Relaxed surfaces of SrZr4N5 (C2/m)

Miller indices refer to the conventional cell with roughly a = 11.0 Å, b = 3.3 Å, c = 8.2 Å, beta = 119.7°. A slab's termination, or an adsorbate's site, needn't be the most stable one. Unless it was free, the lattice is the bulk crystal's, which may come from another functional.

A (31-2) slab (25 N, 5 Sr and 20 Zr atoms), relaxed in PBEsol:
50
Lattice="7.3561 0 0 -0.0055 7.3943 0 0 0 25.0458" pbc="T T F"
Sr 5.188 6.7 7.425
N 2.799 5.915 7.707
N 0.199 0.088 7.935
N 1.533 2.982 7.924
N 5.927 4.313 7.925
N 4.418 1.653 7.96
Zr 0.832 5.227 7.958
Zr 2.222 0.821 8.056
Zr 6.707 2.292 8.089
Zr 3.706 3.67 8.06
N 0.662 5.209 10.014
Zr 0.049 0.077 10.202
N 2.273 0.913 10.19
Zr 4.55 1.489 10.232
N 6.679 2.288 10.222
Zr 1.505 2.993 10.234
N 3.778 3.624 10.171
Zr 5.939 4.545 10.189
Sr 3.039 5.981 10.221
N 5.368 6.735 10.262
N 5.819 4.462 12.351
N 0.097 0.182 12.503
N 4.525 1.535 12.523
Zr 6.725 2.263 12.468
N 1.597 2.888 12.543
Zr 3.774 3.706 12.493
Sr 0.845 5.232 12.523
Zr 2.325 0.806 12.578
Zr 5.271 6.758 12.553
N 3.226 6.002 12.695
Zr 0.19 0.077 14.812
N 2.372 0.782 14.824
Zr 4.501 1.581 14.814
Zr 1.645 2.993 14.844
N 3.677 3.729 14.784
Sr 6.006 4.483 14.824
N 6.777 2.157 14.855
Zr 3.106 5.919 14.857
N 5.267 6.84 14.875
N 1.027 5.255 15.032
Zr 2.344 0.778 16.957
Zr 6.829 2.249 16.99
Zr 5.339 6.794 16.985
N 0.161 0.087 17.122
N 4.632 1.417 17.086
N 1.495 2.982 17.111
Zr 0.857 5.237 17.087
N 3.118 6.151 17.121
N 6.246 4.549 17.339
Sr 3.858 3.764 17.621

A (101) slab (25 N, 5 Sr and 20 Zr atoms), relaxed in PBEsol:
50
Lattice="3.2612 0 0 0 16.5999 0 0 0 25.0036" pbc="T T F"
Sr 1.631 1.694 7.519
N 0 3.682 7.835
N 0 13.186 7.809
N 0 6.757 7.856
N 0 9.983 7.911
N 0 16.304 7.907
Zr 1.631 5.136 7.999
Zr 1.631 8.359 7.961
Zr 1.631 11.584 8.032
Zr 1.631 14.873 8.055
N 1.631 8.306 10.047
N 1.631 1.721 10.095
Zr 0 3.316 10.082
N 1.631 5.009 10.125
Zr 0 0.101 10.167
Zr 0 6.673 10.175
Zr 0 9.94 10.214
N 1.631 11.427 10.166
N 1.631 15.168 10.155
Sr 0 13.293 10.312
N 0 3.303 12.27
Zr 1.631 1.635 12.432
Zr 1.631 4.987 12.374
N 0 0.041 12.502
N 0 6.421 12.471
Sr 1.631 8.341 12.502
N 0 10.261 12.533
Zr 1.631 11.696 12.63
Zr 1.631 15.048 12.572
N 0 13.379 12.733
Sr 0 3.389 14.691
N 1.631 1.514 14.849
N 1.631 5.256 14.838
Zr 0 6.742 14.79
Zr 0 10.01 14.828
Zr 0 16.581 14.837
N 1.631 11.673 14.879
Zr 0 13.366 14.921
N 1.631 14.961 14.909
N 1.631 8.377 14.956
Zr 1.631 1.809 16.949
Zr 1.631 5.098 16.972
Zr 1.631 8.324 17.042
Zr 1.631 11.547 17.005
N 0 0.378 17.097
N 0 6.7 17.093
N 0 9.925 17.147
N 0 3.496 17.195
N 0 13 17.168
Sr 1.631 14.988 17.484

A (001) slab (20 N, 4 Sr and 16 Zr atoms), relaxed in PBEsol:
40
Lattice="5.7307 0 0 1.8559 6.2528 0 0 0 29.5262" pbc="T T F"
Sr 2.134 6.164 7.494
N 2.092 1.013 8.665
N 3.071 4.255 8.662
Zr 3.669 2.317 9.263
Zr 4.716 5.392 9.372
N 4.815 0.288 9.792
N 5.657 3.412 9.948
Zr 0.886 1.457 10.466
Zr 1.842 4.542 10.494
N 2.829 2.56 11.222
N 3.765 5.683 11.259
Zr 3.838 0.569 11.927
Zr 4.741 3.684 11.979
N 5.762 1.689 12.513
N 6.691 4.82 12.519
Zr 1.892 2.833 13.281
Zr 2.83 5.967 13.312
N 3.607 4.034 13.949
N 2.67 0.907 13.967
Sr 4.79 1.971 14.763
Sr 5.73 5.112 14.763
N 1.181 3.049 15.578
N 2.119 6.176 15.559
Zr 1.959 1.116 16.214
Zr 2.897 4.25 16.246
N 3.828 2.263 17.008
N 4.758 5.394 17.014
Zr 5.779 3.399 17.547
Zr 4.825 0.261 17.599
N 1.024 1.4 18.267
N 1.959 4.524 18.304
Zr 2.947 2.542 19.032
Zr 3.903 5.626 19.06
N 4.862 3.671 19.579
N 3.848 0.542 19.734
Zr 5.804 1.691 20.155
Zr 6.851 4.766 20.264
N 1.718 2.828 20.865
N 2.697 6.07 20.862
Sr 2.655 0.92 22.032

A (201) slab (40 N, 8 Sr and 32 Zr atoms), relaxed in PBEsol:
80
Lattice="6.5224 0 0 1.6306 11.8608 0 0 0 28.4864" pbc="T T F"
N 6.522 3.375 7.945
Zr 1.552 2.028 8.212
Zr 4.97 2.027 8.212
N 3.261 0.486 8.433
N 6.522 0.5 8.444
Zr 3.279 10.834 8.912
Zr 6.505 10.835 8.912
Sr 6.523 7.448 9.008
Sr 3.26 7.452 8.998
N 1.631 9.373 9.037
N 4.892 9.368 9.031
N 1.645 5.642 9.823
N 4.877 5.642 9.824
Zr 6.523 4.222 9.89
Zr 3.261 4.311 10.13
N 1.632 2.52 10.217
N 4.89 2.519 10.217
Zr 3.261 0.926 10.723
Zr 6.523 0.887 10.731
N 3.263 11.151 11.031
N 6.521 11.151 11.03
Zr 1.632 9.511 11.285
Zr 4.891 9.52 11.295
N 3.261 7.96 11.619
N 6.523 7.957 11.607
Zr 1.615 6.356 11.952
Zr 4.907 6.358 11.951
N 3.262 4.885 12.221
N 6.522 4.917 12.255
Sr 1.612 3.041 12.62
Sr 4.911 3.042 12.62
N 3.259 1.184 13.012
N 6.524 1.173 13.03
Zr 3.262 11.6 13.24
Zr 6.522 11.604 13.235
N 1.629 9.922 13.466
N 4.892 9.921 13.47
Zr 3.261 8.325 13.921
Zr 6.523 8.321 13.923
N 1.628 6.758 14.244
N 4.894 6.757 14.242
Zr 3.261 5.19 14.565
Zr 6.522 5.194 14.563
N 1.63 3.594 15.017
N 4.893 3.592 15.021
Zr 3.26 1.915 15.246
Zr 6.523 1.911 15.251
N 1.633 0.47 15.474
N 4.89 0.481 15.457
Sr 1.612 10.473 15.866
Sr 4.911 10.473 15.867
N 6.523 8.598 16.232
N 3.261 8.63 16.265
Zr 1.615 7.157 16.536
Zr 4.907 7.159 16.534
N 3.262 5.555 16.867
N 6.522 5.557 16.879
Zr 1.631 3.995 17.191
Zr 4.891 4.004 17.201
N 3.259 2.364 17.456
N 6.524 2.364 17.457
Zr 1.631 0.728 17.763
Zr 4.891 0.767 17.756
N 1.632 10.996 18.27
N 4.89 10.995 18.269
Zr 3.262 9.204 18.356
Zr 6.522 9.293 18.596
N 1.645 7.873 18.662
N 4.877 7.873 18.664
N 4.891 4.142 19.449
N 1.631 4.147 19.455
Sr 3.262 6.063 19.489
Sr 6.522 6.067 19.479
Zr 3.244 2.681 19.574
Zr 6.54 2.68 19.574
N 4.892 1.154 20.043
N 1.63 1.168 20.053
Zr 4.971 11.487 20.275
Zr 8.075 11.488 20.275
N 6.523 10.14 20.541

A (201) slab (20 N, 4 Sr and 16 Zr atoms), relaxed in PBEsol with the first 16 atoms held:
40
Lattice="3.2612 0 0 1.6306 11.8608 0 0 0 28.1566" pbc="T T F"
Zr 3.261 1.907 11.651
N 1.631 0.484 11.894
Sr 1.631 10.481 12.278
N 3.261 8.618 12.662
Zr 1.631 7.194 12.904
N 3.261 5.538 13.142
Zr 1.631 3.934 13.584
N 3.261 2.344 13.913
Zr 1.631 0.754 14.243
N 1.631 11.01 14.685
Zr 3.261 9.354 14.923
N 1.631 7.931 15.165
Sr 3.261 6.068 15.549
N 1.631 4.204 15.933
Zr 3.261 2.781 16.176
N 1.631 1.125 16.414
Zr 1.631 9.397 7.889
N 3.261 7.946 8.093
Zr 1.631 6.421 8.591
Sr 1.631 3.037 8.685
N 3.261 4.952 8.728
N 3.261 1.203 9.473
Zr 3.261 11.736 9.746
N 1.631 9.959 9.871
Zr 3.261 8.38 10.369
N 1.631 6.735 10.704
Zr 3.261 5.072 10.972
N 1.631 3.533 11.288
Zr 1.631 11.418 16.852
N 3.261 9.818 17.134
Zr 1.631 8.229 17.431
N 3.261 6.604 17.932
N 3.261 3.446 18.304
Zr 1.631 4.867 18.259
Sr 1.631 1.67 19.132
N 1.631 11.608 19.124
Zr 3.261 10.153 19.249
N 1.631 8.649 19.692
Zr 3.261 6.991 19.971
N 1.631 5.713 20.158
